Relaxed structures from a DFT study of these cases:
- Ni on Al's site in Mo3Al (Pm-3n)
- Ni on Mo's site in Mo3Al (Pm-3n)

They can include metastable forms and reference structures, such as a clean host or a free molecule. Learned potentials proposed many of the starting structures, and made any amorphous part.

A periodic cell (Al53Mo162Ni), relaxed in r2SCAN:
216
Lattice="14.8408 0 0 0 14.8408 0 0 0 14.8408" pbc="T T T"
Ni 0 0 0
Al 4.922 0 0
Al 9.919 0 0
Mo 2.438 1.237 0
Mo 7.42 1.233 0
Mo 12.403 1.237 0
Mo 2.475 3.704 0
Mo 7.42 3.709 0
Mo 12.366 3.704 0
Al 0 4.922 0
Al 4.945 4.946 0
Al 9.896 4.946 0
Mo 2.469 6.182 0
Mo 7.42 6.183 0
Mo 12.372 6.182 0
Mo 2.469 8.659 0
Mo 7.42 8.658 0
Mo 12.372 8.659 0
Al 0 9.919 0
Al 4.945 9.895 0
Al 9.896 9.895 0
Mo 2.475 11.136 0
Mo 7.42 11.131 0
Mo 12.366 11.136 0
Mo 2.438 13.604 0
Mo 7.42 13.608 0
Mo 12.403 13.604 0
Mo 0 2.438 1.237
Mo 4.946 2.473 1.236
Mo 9.895 2.473 1.236
Mo 0 7.42 1.233
Mo 4.946 7.42 1.236
Mo 9.895 7.42 1.236
Mo 0 12.403 1.237
Mo 4.946 12.368 1.236
Mo 9.895 12.368 1.236
Mo 1.237 0 2.438
Mo 13.604 0 2.438
Mo 3.704 0 2.475
Mo 6.182 0 2.469
Mo 8.659 0 2.469
Mo 11.136 0 2.475
Al 2.472 2.472 2.472
Al 7.42 2.472 2.473
Al 12.369 2.472 2.472
Mo 1.236 4.946 2.473
Mo 3.71 4.946 2.473
Mo 6.183 4.947 2.473
Mo 8.658 4.947 2.473
Mo 11.131 4.946 2.473
Mo 13.605 4.946 2.473
Al 2.473 7.42 2.472
Al 7.42 7.42 2.473
Al 12.368 7.42 2.472
Mo 1.236 9.895 2.473
Mo 3.71 9.895 2.473
Mo 6.183 9.894 2.473
Mo 8.658 9.894 2.473
Mo 11.131 9.895 2.473
Mo 13.605 9.895 2.473
Al 2.472 12.369 2.472
Al 7.42 12.369 2.473
Al 12.369 12.369 2.472
Mo 0 2.475 3.704
Mo 4.946 2.473 3.71
Mo 9.895 2.473 3.71
Mo 0 7.42 3.709
Mo 4.946 7.42 3.71
Mo 9.895 7.42 3.71
Mo 0 12.366 3.704
Mo 4.946 12.368 3.71
Mo 9.895 12.368 3.71
Al 0 0 4.922
Al 4.946 0 4.945
Al 9.895 0 4.945
Mo 2.473 1.236 4.946
Mo 7.42 1.236 4.946
Mo 12.368 1.236 4.946
Mo 2.473 3.71 4.946
Mo 7.42 3.71 4.946
Mo 12.368 3.71 4.946
Al 0 4.945 4.946
Al 4.947 4.947 4.947
Al 9.894 4.947 4.947
Mo 2.473 6.183 4.947
Mo 7.42 6.183 4.947
Mo 12.368 6.183 4.947
Mo 2.473 8.658 4.947
Mo 7.42 8.657 4.947
Mo 12.368 8.658 4.947
Al 0 9.896 4.946
Al 4.947 9.894 4.947
Al 9.894 9.894 4.947
Mo 2.473 11.131 4.946
Mo 7.42 11.131 4.946
Mo 12.368 11.131 4.946
Mo 2.473 13.605 4.946
Mo 7.42 13.604 4.946
Mo 12.368 13.605 4.946
Mo 0 2.469 6.182
Mo 4.947 2.473 6.183
Mo 9.894 2.473 6.183
Mo 0 7.42 6.183
Mo 4.947 7.42 6.183
Mo 9.894 7.42 6.183
Mo 0 12.372 6.182
Mo 4.947 12.368 6.183
Mo 9.894 12.368 6.183
Mo 1.233 0 7.42
Mo 3.709 0 7.42
Mo 6.183 0 7.42
Mo 8.658 0 7.42
Mo 11.131 0 7.42
Mo 13.608 0 7.42
Al 2.472 2.473 7.42
Al 7.42 2.473 7.42
Al 12.369 2.473 7.42
Mo 1.236 4.946 7.42
Mo 3.71 4.946 7.42
Mo 6.183 4.947 7.42
Mo 8.657 4.947 7.42
Mo 11.131 4.946 7.42
Mo 13.604 4.946 7.42
Al 2.473 7.42 7.42
Al 7.42 7.42 7.42
Al 12.368 7.42 7.42
Mo 1.236 9.895 7.42
Mo 3.71 9.895 7.42
Mo 6.183 9.894 7.42
Mo 8.657 9.894 7.42
Mo 11.131 9.895 7.42
Mo 13.604 9.895 7.42
Al 2.472 12.368 7.42
Al 7.42 12.368 7.42
Al 12.369 12.368 7.42
Mo 0 2.469 8.659
Mo 4.947 2.473 8.658
Mo 9.894 2.473 8.658
Mo 0 7.42 8.658
Mo 4.947 7.42 8.657
Mo 9.894 7.42 8.657
Mo 0 12.372 8.659
Mo 4.947 12.368 8.658
Mo 9.894 12.368 8.658
Al 0 0 9.919
Al 4.946 0 9.896
Al 9.895 0 9.896
Mo 2.473 1.236 9.895
Mo 7.42 1.236 9.895
Mo 12.368 1.236 9.895
Mo 2.473 3.71 9.895
Mo 7.42 3.71 9.895
Mo 12.368 3.71 9.895
Al 0 4.945 9.895
Al 4.947 4.947 9.894
Al 9.894 4.947 9.894
Mo 2.473 6.183 9.894
Mo 7.42 6.183 9.894
Mo 12.368 6.183 9.894
Mo 2.473 8.658 9.894
Mo 7.42 8.657 9.894
Mo 12.368 8.658 9.894
Al 0 9.896 9.895
Al 4.947 9.894 9.894
Al 9.894 9.894 9.894
Mo 2.473 11.131 9.895
Mo 7.42 11.131 9.895
Mo 12.368 11.131 9.895
Mo 2.473 13.605 9.895
Mo 7.42 13.604 9.895
Mo 12.368 13.605 9.895
Mo 0 2.475 11.136
Mo 4.946 2.473 11.131
Mo 9.895 2.473 11.131
Mo 0 7.42 11.131
Mo 4.946 7.42 11.131
Mo 9.895 7.42 11.131
Mo 0 12.366 11.136
Mo 4.946 12.368 11.131
Mo 9.895 12.368 11.131
Mo 1.237 0 12.403
Mo 3.704 0 12.366
Mo 6.182 0 12.372
Mo 8.659 0 12.372
Mo 11.136 0 12.366
Mo 13.604 0 12.403
Al 2.472 2.472 12.369
Al 7.42 2.472 12.368
Al 12.369 2.472 12.369
Mo 1.236 4.946 12.368
Mo 3.71 4.946 12.368
Mo 6.183 4.947 12.368
Mo 8.658 4.947 12.368
Mo 11.131 4.946 12.368
Mo 13.605 4.946 12.368
Al 2.473 7.42 12.369
Al 7.42 7.42 12.368
Al 12.368 7.42 12.369
Mo 1.236 9.895 12.368
Mo 3.71 9.895 12.368
Mo 6.183 9.894 12.368
Mo 8.658 9.894 12.368
Mo 11.131 9.895 12.368
Mo 13.605 9.895 12.368
Al 2.472 12.369 12.369
Al 7.42 12.369 12.368
Al 12.369 12.369 12.369
Mo 0 2.438 13.604
Mo 4.946 2.473 13.605
Mo 9.895 2.473 13.605
Mo 0 7.42 13.608
Mo 4.946 7.42 13.604
Mo 9.895 7.42 13.604
Mo 0 12.403 13.604
Mo 4.946 12.368 13.605
Mo 9.895 12.368 13.605

A periodic cell (Al54Mo161Ni), relaxed in r2SCAN:
216
Lattice="14.8408 0 0 0 14.8408 0 0 0 14.8408" pbc="T T T"
Al 0.03 0 0.047
Al 4.956 0 0.001
Al 9.898 0 0
Mo 7.42 1.237 0.002
Mo 12.378 1.232 0
Mo 2.477 3.707 0.011
Mo 7.42 3.71 0.001
Mo 12.369 3.708 0.003
Al 0.002 4.944 0
Al 4.947 4.947 0
Al 9.895 4.946 0.001
Mo 2.473 6.18 -0.001
Mo 7.421 6.184 0
Mo 12.368 6.183 0
Mo 2.473 8.66 -0.001
Mo 7.421 8.656 0
Mo 12.368 8.658 0
Al 0.002 9.897 0
Al 4.947 9.894 0
Al 9.895 9.895 0.001
Mo 2.477 11.134 0.011
Mo 7.42 11.13 0.001
Mo 12.369 11.133 0.003
Mo 7.42 13.604 0.002
Mo 12.378 13.609 0
Mo 4.936 2.474 1.242
Mo 9.894 2.471 1.237
Mo 14.825 2.475 1.239
Mo 0.004 7.42 1.235
Mo 4.947 7.42 1.237
Mo 9.897 7.42 1.237
Mo 4.936 12.367 1.242
Mo 9.894 12.37 1.237
Mo 14.825 12.365 1.239
Ni 1.237 0 2.473
Mo 3.731 0 2.473
Mo 6.179 0 2.473
Mo 8.657 0 2.473
Mo 11.135 0 2.473
Mo 13.583 0 2.473
Al 2.443 2.427 2.473
Al 7.416 2.473 2.473
Al 12.358 2.472 2.473
Mo 1.244 4.941 2.473
Mo 3.705 4.933 2.473
Mo 6.183 4.947 2.473
Mo 8.656 4.945 2.473
Mo 11.134 4.949 2.473
Mo 13.61 4.934 2.473
Al 2.476 7.42 2.473
Al 7.422 7.42 2.473
Al 12.374 7.42 2.473
Mo 1.244 9.9 2.473
Mo 3.705 9.908 2.473
Mo 6.183 9.894 2.473
Mo 8.656 9.895 2.473
Mo 11.134 9.892 2.473
Mo 13.61 9.906 2.473
Al 2.443 12.414 2.473
Al 7.416 12.367 2.473
Al 12.358 12.369 2.473
Mo 4.936 2.474 3.705
Mo 9.894 2.471 3.71
Mo 14.825 2.475 3.708
Mo 0.004 7.42 3.712
Mo 4.947 7.42 3.71
Mo 9.897 7.42 3.71
Mo 4.936 12.367 3.705
Mo 9.894 12.37 3.71
Mo 14.825 12.365 3.708
Al 0.03 0 4.9
Al 4.956 0 4.945
Al 9.898 0 4.947
Mo 2.49 1.234 4.949
Mo 7.42 1.237 4.945
Mo 12.378 1.232 4.947
Mo 2.477 3.707 4.936
Mo 7.42 3.71 4.946
Mo 12.369 3.708 4.944
Al 0.002 4.944 4.947
Al 4.947 4.947 4.947
Al 9.895 4.946 4.946
Mo 2.473 6.18 4.948
Mo 7.421 6.184 4.947
Mo 12.368 6.183 4.947
Mo 2.473 8.66 4.948
Mo 7.421 8.656 4.947
Mo 12.368 8.658 4.947
Al 0.002 9.897 4.947
Al 4.947 9.894 4.947
Al 9.895 9.895 4.946
Mo 2.477 11.134 4.936
Mo 7.42 11.13 4.946
Mo 12.369 11.133 4.944
Mo 2.49 13.607 4.949
Mo 7.42 13.604 4.945
Mo 12.378 13.609 4.947
Mo 4.945 2.471 6.182
Mo 9.894 2.473 6.184
Mo 14.838 2.462 6.181
Mo 0.001 7.42 6.183
Mo 4.947 7.42 6.184
Mo 9.893 7.42 6.184
Mo 4.945 12.37 6.182
Mo 9.894 12.368 6.184
Mo 14.838 12.378 6.181
Mo 1.23 0 7.414
Mo 3.704 0 7.408
Mo 6.181 0 7.422
Mo 8.658 0 7.419
Mo 11.132 0 7.421
Mo 13.609 0 7.406
Al 2.472 2.473 7.418
Al 7.42 2.473 7.42
Al 12.367 2.474 7.42
Mo 1.237 4.945 7.418
Mo 3.709 4.948 7.421
Mo 6.183 4.944 7.418
Mo 8.657 4.947 7.42
Mo 11.131 4.945 7.418
Mo 13.605 4.948 7.421
Al 2.473 7.42 7.421
Al 7.42 7.42 7.421
Al 12.367 7.42 7.42
Mo 1.237 9.896 7.418
Mo 3.709 9.893 7.421
Mo 6.183 9.896 7.418
Mo 8.657 9.894 7.42
Mo 11.131 9.896 7.418
Mo 13.605 9.893 7.421
Al 2.472 12.367 7.418
Al 7.42 12.368 7.42
Al 12.367 12.367 7.42
Mo 0 2.474 8.654
Mo 4.946 2.474 8.656
Mo 9.893 2.474 8.658
Mo 0 7.42 8.656
Mo 4.947 7.42 8.657
Mo 9.895 7.42 8.656
Mo 0 12.367 8.654
Mo 4.946 12.367 8.656
Mo 9.893 12.367 8.658
Al 4.94 0 9.894
Al 9.892 0 9.894
Al 14.838 0 9.894
Mo 2.47 1.238 9.894
Mo 7.418 1.236 9.894
Mo 12.367 1.237 9.894
Mo 2.473 3.71 9.894
Mo 7.421 3.71 9.894
Mo 12.368 3.711 9.894
Al 0.001 4.947 9.894
Al 4.947 4.947 9.894
Al 9.894 4.947 9.894
Mo 2.473 6.183 9.894
Mo 7.419 6.183 9.894
Mo 12.367 6.184 9.894
Mo 2.473 8.658 9.894
Mo 7.419 8.658 9.894
Mo 12.367 8.657 9.894
Al 0.001 9.894 9.894
Al 4.947 9.894 9.894
Al 9.894 9.893 9.894
Mo 2.473 11.131 9.894
Mo 7.421 11.131 9.894
Mo 12.368 11.13 9.894
Mo 2.47 13.602 9.894
Mo 7.418 13.605 9.894
Mo 12.367 13.604 9.894
Mo 0 2.474 11.134
Mo 4.946 2.474 11.131
Mo 9.893 2.474 11.13
Mo 0 7.42 11.131
Mo 4.947 7.42 11.131
Mo 9.895 7.42 11.131
Mo 0 12.367 11.134
Mo 4.946 12.367 11.131
Mo 9.893 12.367 11.13
Mo 1.23 0 12.373
Mo 3.704 0 12.38
Mo 6.181 0 12.365
Mo 8.658 0 12.369
Mo 11.132 0 12.367
Mo 13.609 0 12.382
Al 2.472 2.473 12.37
Al 7.42 2.473 12.368
Al 12.367 2.474 12.368
Mo 1.237 4.945 12.369
Mo 3.709 4.948 12.366
Mo 6.183 4.944 12.369
Mo 8.657 4.947 12.368
Mo 11.131 4.945 12.37
Mo 13.605 4.948 12.366
Al 2.473 7.42 12.367
Al 7.42 7.42 12.367
Al 12.367 7.42 12.367
Mo 1.237 9.896 12.369
Mo 3.709 9.893 12.366
Mo 6.183 9.896 12.369
Mo 8.657 9.894 12.368
Mo 11.131 9.896 12.37
Mo 13.605 9.893 12.366
Al 2.472 12.367 12.37
Al 7.42 12.368 12.368
Al 12.367 12.367 12.368
Mo 4.945 2.471 13.606
Mo 9.894 2.473 13.604
Mo 14.838 2.462 13.607
Mo 0.001 7.42 13.604
Mo 4.947 7.42 13.603
Mo 9.893 7.42 13.604
Mo 4.945 12.37 13.606
Mo 9.894 12.368 13.604
Mo 14.838 12.378 13.607
Mo 2.49 1.234 14.839
Mo 2.49 13.607 14.839
